Relaxed crystal structures

OsSe6 (P-3m1), relaxed in r2SCAN+rVV10:
{"group": "P-3m1", "cell": {"a": 6.826, "c": 4.732}, "sites": [["Os", "1a", 0, 0, 0], ["Se", "6i", 0.1637, 0.8363, 0.3121]]}

OsSe6 (P21/c), relaxed in r2SCAN+rVV10:
{"group": "P2_1/c", "cell": {"a": 8.978, "b": 6.076, "c": 6.237, "beta": 91.35}, "sites": [["Os", "2a", 0, 0, 0], ["Se", "4e", 0.0629, 0.6239, 0.8731], ["Se", "4e", 0.2675, 0.4573, 0.507], ["Se", "4e", 0.3769, 0.376, 0.175]]}

OsSe6 (C2/c), relaxed in r2SCAN+rVV10:
{"group": "C2/c", "cell": {"a": 8.723, "b": 8.39, "c": 18.632, "beta": 83.78}, "sites": [["Os", "4a", 0, 0, 0], ["Os", "4b", 0, 0.5, 0], ["Se", "8f", 0.2424, 0.1238, 0.0347], ["Se", "8f", 0.1198, 0.748, 0.0393], ["Se", "8f", 0.8844, 0.0829, 0.1195], ["Se", "8f", 0.0266, 0.3853, 0.1174], ["Se", "8f", 0.054, 0.9446, 0.1899], ["Se", "8f", 0.8934, 0.5277, 0.2161]]}

OsSe6 (P21), relaxed in r2SCAN+rVV10:
{"group": "P2_1", "cell": {"a": 5.981, "b": 5.974, "c": 47.067, "beta": 94.18}, "sites": [["Os", "2a", 0.7501, 0.0006, 0], ["Os", "2a", 0.7862, 0.5011, 0.0634], ["Os", "2a", 0.2863, 0.0004, 0.0633], ["Os", "2a", 0.8257, 0.004, 0.1274], ["Os", "2a", 0.3285, 0.5, 0.1272], ["Se", "2a", 0.6369, 0.6223, 0.0154], ["Se", "2a", 0.137, 0.8788, 0.0153], ["Se", "2a", 0.1553, 0.3788, 0.048], ["Se", "2a", 0.6556, 0.1228, 0.0481], ["Se", "2a", 0.4154, 0.6214, 0.0786], ["Se", "2a", 0.9165, 0.8798, 0.0785], ["Se", "2a", 0.4341, 0.1166, 0.1115], ["Se", "2a", 0.9366, 0.385, 0.112], ["Se", "2a", 0.7097, 0.6289, 0.1423], ["Se", "2a", 0.2081, 0.8706, 0.1424], ["Se", "2a", 0.3128, 0.3182, 0.1733], ["Se", "2a", 0.4114, 0.5669, 0.2127], ["Se", "2a", 0.1232, 0.5253, 0.2435], ["Se", "2a", 0.1735, 0.2197, 0.2761], ["Se", "2a", 0.4959, 0.2978, 0.3068], ["Se", "2a", 0.3766, 0.4681, 0.348], ["Se", "2a", 0.1869, 0.6757, 0.411], ["Se", "2a", 0.6251, 0.4203, 0.4491], ["Se", "2a", 0.1263, 0.9198, 0.4491], ["Se", "2a", 0.0818, 0.6508, 0.4853], ["Se", "2a", 0.7847, 0.1673, 0.1732], ["Se", "2a", 0.8462, 0.8655, 0.2053], ["Se", "2a", 0.6893, 0.0569, 0.244], ["Se", "2a", 0.6584, -0.2429, 0.2758], ["Se", "2a", 0.986, 0.7579, 0.3076], ["Se", "2a", 0.8825, -0.0435, 0.3476], ["Se", "2a", 0.3551, 0.1662, 0.3808], ["Se", "2a", 0.8501, 0.6644, 0.3814], ["Se", "2a", 0.689, 0.1787, 0.4109], ["Se", "2a", 0.5816, 0.1502, 0.4853]]}

OsSe6 (P-1), relaxed in r2SCAN+rVV10:
{"group": "P-1", "cell": {"a": 3.847, "b": 6.222, "c": 6.754, "alpha": 87.54, "beta": 85.28, "gamma": 74.11}, "sites": [["Os", "1a", 0, 0, 0], ["Se", "2i", 0.4973, 0.9385, 0.2325], ["Se", "2i", 0.1645, 0.2861, 0.4183], ["Se", "2i", 0.8319, 0.3863, 0.1146]]}

OsSe6 (P-3), relaxed in r2SCAN+rVV10:
{"group": "P-3", "cell": {"a": 8.368, "c": 10.865}, "sites": [["Os", "1a", 0, 0, 0], ["Os", "3e", 0.5, 0, 0], ["Se", "2d", "1/3", "2/3", 0.0548], ["Se", "2d", "1/3", "2/3", 0.2789], ["Se", "2d", "1/3", "2/3", 0.7112], ["Se", "6g", 0.2477, 0.2422, 0.1222], ["Se", "6g", 0.3915, 0.0478, 0.1949], ["Se", "6g", 0.2471, 0.2615, 0.4529]]}

OsSe6 (C2), relaxed in r2SCAN+rVV10:
{"group": "C2", "cell": {"a": 150.767, "b": 3.857, "c": 4.925, "beta": 87.65}, "sites": [["Os", "2a", 0, 0, 0], ["Os", "4c", 0.0197, 0.5, 0.4752], ["Os", "4c", 0.0394, 0, -0.0499], ["Os", "4c", 0.0591, 0.5006, 0.4252], ["Os", "4c", 0.0788, 0.0011, -0.1105], ["Se", "4c", 0.005, 0.5, 0.7114], ["Se", "4c", 0.0147, 0, 0.1993], ["Se", "4c", 0.0247, 0, 0.7511], ["Se", "4c", 0.0344, 0.5, 0.239], ["Se", "4c", 0.0444, 0.5, 0.6618], ["Se", "4c", 0.0541, 0.0003, 0.1501], ["Se", "4c", 0.0641, 0.0001, 0.7021], ["Se", "4c", 0.0739, 0.5009, 0.1883], ["Se", "4c", 0.0835, 0.504, 0.5963], ["Se", "4c", 0.0939, 0.862, 0.0412], ["Se", "4c", 0.1026, 0.2349, 0.3567], ["Se", "4c", 0.1068, 0.8808, 0.6972], ["Se", "4c", 0.1224, 0.3685, 0.0478], ["Se", "4c", 0.1282, 0.7471, 0.3859], ["Se", "4c", 0.1344, 0.3761, 0.7179], ["Se", "4c", 0.1493, 0.8728, 0.0763], ["Se", "4c", 0.1554, 0.2461, 0.4116], ["Se", "4c", 0.1613, 0.8715, 0.7478], ["Se", "4c", 0.1764, 0.3716, 0.1008], ["Se", "4c", 0.1824, 0.7463, 0.4367], ["Se", "4c", 0.1883, 0.372, 0.7724], ["Se", "4c", 0.2035, 0.8718, 0.1263], ["Se", "4c", 0.2094, 0.2462, 0.4621], ["Se", "4c", 0.2154, 0.8717, 0.798], ["Se", "4c", 0.2305, 0.3717, 0.1515], ["Se", "4c", 0.2365, 0.7462, 0.4873], ["Se", "4c", 0.2424, 0.3718, 0.8232]]}

OsSe6 (P1), relaxed in r2SCAN+rVV10:
{"group": "P1", "cell": {"a": 4.918, "b": 3.839, "c": 84.732, "alpha": 90.34, "beta": 90.26, "gamma": 90.05}, "sites": [["Os", "1a", 0, 0, 0], ["Os", "1a", 0.4986, 0.5039, 0.0354], ["Os", "1a", 0.0019, 0.0085, 0.0704], ["Os", "1a", 0.5044, 0.513, 0.1055], ["Os", "1a", 0.007, 0.0176, 0.1405], ["Os", "1a", 0.5098, 0.5222, 0.1756], ["Os", "1a", 0.0125, 0.0268, 0.2107], ["Os", "1a", 0.5154, 0.5314, 0.2457], ["Os", "1a", 0.0176, 0.0359, 0.2808], ["Os", "1a", 0.5244, 0.5406, 0.3162], ["Se", "1a", 0.7056, 0.4999, 0.0089], ["Se", "1a", 0.2832, 0.5, 0.9913], ["Se", "1a", 0.7827, 0.0054, 0.0443], ["Se", "1a", 0.2135, 0.0025, 0.0264], ["Se", "1a", 0.7193, 0.5095, 0.0794], ["Se", "1a", 0.2844, 0.5075, 0.0614], ["Se", "1a", 0.7881, 0.0144, 0.1144], ["Se", "1a", 0.2206, 0.0117, 0.0965], ["Se", "1a", 0.7247, 0.5187, 0.1495], ["Se", "1a", 0.2894, 0.5166, 0.1316], ["Se", "1a", 0.7935, 0.0236, 0.1846], ["Se", "1a", 0.226, 0.0209, 0.1666], ["Se", "1a", 0.7301, 0.5279, 0.2196], ["Se", "1a", 0.2948, 0.5258, 0.2017], ["Se", "1a", 0.7993, 0.0327, 0.2547], ["Se", "1a", 0.2315, 0.0301, 0.2368], ["Se", "1a", 0.7338, 0.537, 0.2897], ["Se", "1a", 0.3003, 0.5349, 0.2719], ["Se", "1a", 0.81, 0.0415, 0.3249], ["Se", "1a", 0.2291, 0.0396, 0.3072], ["Se", "1a", 0.2973, 0.5426, 0.3413], ["Se", "1a", 0.469, 0.037, 0.3575], ["Se", "1a", 0.7682, -0.0061, 0.9749], ["Se", "1a", 0.9309, 0.5099, 0.9584], ["Se", "1a", -0.0059, 0.165, 0.3826], ["Se", "1a", 0.339, 0.5478, 0.3935], ["Se", "1a", 0.6796, 0.1729, 0.404], ["Se", "1a", 0.0617, 0.6585, 0.4309], ["Se", "1a", 0.4059, 0.0341, 0.4418], ["Se", "1a", 0.7504, 0.6588, 0.4522], ["Se", "1a", 0.1269, 0.1571, 0.4792], ["Se", "1a", 0.4716, 0.535, 0.4898], ["Se", "1a", 0.816, 0.1605, 0.5004], ["Se", "1a", 0.1935, 0.6612, 0.5274], ["Se", "1a", 0.5381, 0.0389, 0.5381], ["Se", "1a", 0.8828, 0.6642, 0.5487], ["Se", "1a", 0.2597, 0.1667, 0.5757], ["Se", "1a", 0.6044, 0.5446, 0.5863], ["Se", "1a", 0.949, 0.17, 0.5969], ["Se", "1a", 0.3261, 0.6733, 0.624], ["Se", "1a", 0.6708, 0.0512, 0.6346], ["Se", "1a", 0.0153, 0.6766, 0.6452], ["Se", "1a", 0.3924, 0.1807, 0.6722], ["Se", "1a", 0.7371, 0.5586, 0.6829], ["Se", "1a", 0.0817, 0.1841, 0.6935], ["Se", "1a", 0.4589, 0.6889, 0.7205], ["Se", "1a", 0.8036, 0.0668, 0.7311], ["Se", "1a", 0.1481, 0.6923, 0.7418], ["Se", "1a", 0.5252, 0.1979, 0.7688], ["Se", "1a", 0.87, 0.576, 0.7794], ["Se", "1a", 0.2144, 0.2017, 0.7901], ["Se", "1a", 0.592, 0.7088, 0.817], ["Se", "1a", 0.9367, 0.0867, 0.8276], ["Se", "1a", 0.2811, 0.7123, 0.8383], ["Se", "1a", 0.6581, 0.2211, 0.8652], ["Se", "1a", 0.0029, 0.5991, 0.8757], ["Se", "1a", 0.347, 0.2251, 0.8865], ["Se", "1a", 0.7299, 0.7339, 0.9132], ["Se", "1a", 0.0754, 0.1044, 0.9236], ["Se", "1a", 0.4218, 0.7392, 0.9348]]}

OsSe6 (C2/m), relaxed in r2SCAN+rVV10:
{"group": "C2/m", "cell": {"a": 17.234, "b": 3.756, "c": 4.91, "beta": 97.01}, "sites": [["Os", "2a", 0, 0, 0], ["Se", "4i", 0.5437, 0, 0.7196], ["Se", "4i", 0.1255, 0, 0.2766], ["Se", "4i", 0.7156, 0, 0.157]]}

OsSe6 (P21), relaxed in r2SCAN+rVV10:
{"group": "P2_1", "cell": {"a": 5.95, "b": 4.979, "c": 23.318, "beta": 93.78}, "sites": [["Os", "2a", 0.2184, 0, 0.3778], ["Os", "2a", 0.2608, 1.0004, 0.5419], ["Se", "2a", 0.0073, 0.7709, 0.0578], ["Se", "2a", 0.0138, 0.0561, 0.8533], ["Se", "2a", 0.0583, 0.3262, 0.312], ["Se", "2a", 0.0606, 0.4174, 0.79], ["Se", "2a", 0.1129, 0.2882, 0.4609], ["Se", "2a", 0.158, 0.2923, 0.6214], ["Se", "2a", 0.3402, 0.6757, 0.3109], ["Se", "2a", 0.3669, 0.7118, 0.4608], ["Se", "2a", 0.396, 0.8331, 0.0488], ["Se", "2a", 0.4055, 0.7084, 0.6215], ["Se", "2a", 0.4511, 0.5137, 0.8005], ["Se", "2a", 0.5087, 0.7027, 0.8926]]}
